Relaxed structures: P63/mmc Sm(0001) on I4/mcm Zr2Si(211)

12 cells of Sm(0001) on 3 of Zr2Si(211), with [1-210] along [1-31]; the film is strained by +1.3% and −3.1% in the plane and +0.7% along its normal. The learned potential PET-MAD placed the film on the substrate, for up to three pairs of terminations. DFT then relaxed up to 6 Å on each side of the interface, with the rest of the substrate held and the rest of the film rigid, and the same atoms of each slab alone.

The interface (Si30Sm48Zr60), relaxed in r2SCAN+rVV10:
138
Lattice="-6.8535 8.3394 0 -9.2705 -8.3394 0 0 0 35.84" pbc="T T F"
Si -10.06 -6.964 6.728
Si -11.539 1.375 6.728
Si -6.164 1.375 6.728
Zr -12.799 -3.116 7.033
Zr -7.424 -3.116 7.033
Zr -8.903 5.224 7.033
Zr -10.187 -1.021 7.298
Zr -4.812 -1.021 7.298
Zr -6.291 7.318 7.298
Zr -7.408 -6.492 7.388
Zr -8.887 1.847 7.388
Zr -3.512 1.847 7.388
Zr -10.2 -4.351 7.745
Zr -11.679 3.989 7.745
Zr -6.304 3.989 7.745
Si -12.851 -0.477 7.884
Si -7.477 -0.477 7.884
Si -2.102 -0.477 7.884
Si -8.815 -2.423 9.26
Si -3.441 -2.423 9.26
Si -4.92 5.917 9.26
Zr -9.983 -6.943 9.506
Zr -11.462 1.396 9.506
Zr -6.088 1.396 9.506
Zr -7.406 -4.798 9.805
Zr -8.885 3.541 9.805
Zr -3.511 3.541 9.805
Zr -11.499 -1.924 9.93
Zr -6.125 -1.924 9.93
Zr -7.603 6.415 9.93
Zr -14.259 0.209 10.268
Zr -8.884 0.209 10.268
Zr -3.509 0.21 10.268
Si -10.096 -4.305 10.544
Si -11.575 4.034 10.544
Si -6.2 4.034 10.544
Si -12.877 2.134 11.828
Si -7.503 2.133 11.828
Si -2.128 2.133 11.828
Zr -14.07 -2.389 12.068
Zr -8.695 -2.389 12.068
Zr -3.32 -2.389 12.068
Zr -11.489 -0.258 12.402
Zr -6.114 -0.258 12.402
Zr -0.739 -0.258 12.402
Zr -8.711 -5.719 12.546
Zr -10.19 2.621 12.546
Zr -4.815 2.62 12.546
Zr -11.505 -3.587 12.88
Zr -6.13 -3.587 12.88
Zr -7.609 4.752 12.88
Si -14.176 0.229 13.12
Si -8.801 0.229 13.12
Si -3.427 0.229 13.12
Si -10.093 -1.701 14.414
Si -4.735 -1.678 14.422
Si -6.219 6.662 14.376
Zr -12.78 2.128 14.664
Zr -7.421 2.144 14.672
Zr -2.03 2.135 14.66
Zr -8.698 -4.094 15.022
Zr -10.199 4.262 15.005
Zr -4.817 4.276 14.989
Zr -12.783 -1.208 15.098
Zr -7.419 -1.194 15.136
Zr -2.068 -1.181 15.16
Zr -8.726 -7.404 15.44
Zr -10.191 0.921 15.436
Zr -4.829 0.958 15.464
Si -7.526 4.768 15.647
Si -11.382 -3.601 15.671
Si -6.007 -3.577 15.69
Si -3.427 2.859 17.01
Si -7.327 -5.591 17.079
Si -8.842 2.79 17.089
Zr -6.183 6.68 17.122
Zr -9.998 -1.74 17.248
Zr -4.709 -1.595 17.252
Zr -12.775 0.348 17.564
Zr -7.358 0.472 17.553
Zr -6.144 3.501 17.64
Zr -9.989 -5.012 17.729
Zr -2.087 0.429 17.681
Zr -11.519 3.352 17.676
Zr -12.805 -2.824 17.906
Zr -8.99 5.433 17.884
Zr -7.402 -2.937 17.982
Si -8.612 -7.451 18.214
Si -10.072 0.81 18.18
Si -4.766 1.181 18.228
Sm -3.182 3.279 20.05
Sm -6.91 -5.956 20.162
Sm -14.676 -1.506 20.247
Sm -9.622 2.764 20.243
Sm -5.215 -3.034 20.411
Sm -9.42 -3.52 20.522
Sm -11.403 -0.573 20.478
Sm -7.979 -0.353 20.469
Sm -6.349 3.053 20.643
Sm -10.115 -7.176 20.723
Sm -4.307 0.05 20.77
Sm -8.644 6.062 20.86
Sm -7.336 -2.37 23.321
Sm -4.969 4.71 23.302
Sm -10.921 -2.929 23.442
Sm -13.2 -0.079 23.439
Sm -9.667 0.46 23.414
Sm -11.867 3.208 23.401
Sm -8.571 -5.656 23.484
Sm -6.229 1.128 23.483
Sm -2.799 1.88 23.476
Sm -8.387 3.929 23.497
Sm -7.23 7.451 23.503
Sm -3.881 -1.733 23.557
Sm -10.01 -7.197 26.406
Sm -12.295 -4.417 26.406
Sm -8.835 -3.722 26.406
Sm -5.375 -3.027 26.406
Sm -14.579 -1.637 26.406
Sm -11.119 -0.942 26.406
Sm -7.659 -0.247 26.406
Sm -4.2 0.448 26.406
Sm -13.404 1.837 26.406
Sm -9.944 2.532 26.406
Sm -6.484 3.227 26.406
Sm -8.768 6.007 26.406
Sm -10.329 -5.146 29.205
Sm -6.869 -4.451 29.205
Sm -12.613 -2.366 29.205
Sm -9.153 -1.671 29.205
Sm -5.694 -0.976 29.205
Sm -2.234 -0.281 29.205
Sm -14.898 0.414 29.205
Sm -11.438 1.109 29.205
Sm -7.978 1.804 29.205
Sm -4.518 2.498 29.205
Sm -10.263 4.583 29.205
Sm -6.803 5.278 29.205

The strained slab of P63/mmc Sm(0001) alone (Sm48), relaxed in r2SCAN+rVV10:
48
Lattice="-6.8535 8.3394 0 -9.2705 -8.3394 0 0 0 21.6" pbc="T T F"
Sm -9.947 -7.267 6.437
Sm -12.232 -4.485 6.435
Sm -8.772 -3.792 6.438
Sm -5.312 -3.096 6.435
Sm -14.517 -1.707 6.435
Sm -11.056 -1.012 6.435
Sm -7.597 -0.317 6.436
Sm -4.137 0.379 6.433
Sm -13.341 1.767 6.435
Sm -9.881 2.463 6.436
Sm -6.422 3.158 6.436
Sm -8.706 5.938 6.439
Sm -8.479 -5.841 9.233
Sm -10.763 -3.061 9.232
Sm -7.303 -2.365 9.233
Sm -3.844 -1.669 9.231
Sm -13.047 -0.281 9.232
Sm -9.588 0.415 9.232
Sm -6.128 1.109 9.232
Sm -2.668 1.804 9.23
Sm -11.873 3.195 9.231
Sm -8.413 3.889 9.232
Sm -4.952 4.584 9.232
Sm -7.237 7.364 9.233
Sm -9.99 -7.285 12.253
Sm -12.274 -4.505 12.253
Sm -8.814 -3.81 12.253
Sm -5.354 -3.115 12.253
Sm -14.559 -1.725 12.253
Sm -11.099 -1.03 12.253
Sm -7.639 -0.335 12.253
Sm -4.179 0.36 12.253
Sm -13.383 1.75 12.253
Sm -9.924 2.445 12.253
Sm -6.464 3.14 12.253
Sm -8.748 5.919 12.253
Sm -10.309 -5.234 15.052
Sm -6.849 -4.539 15.052
Sm -12.593 -2.454 15.052
Sm -9.133 -1.759 15.052
Sm -5.673 -1.064 15.052
Sm -2.213 -0.369 15.052
Sm -14.877 0.326 15.052
Sm -11.418 1.021 15.052
Sm -7.958 1.716 15.052
Sm -4.498 2.411 15.052
Sm -10.242 4.495 15.052
Sm -6.782 5.19 15.052
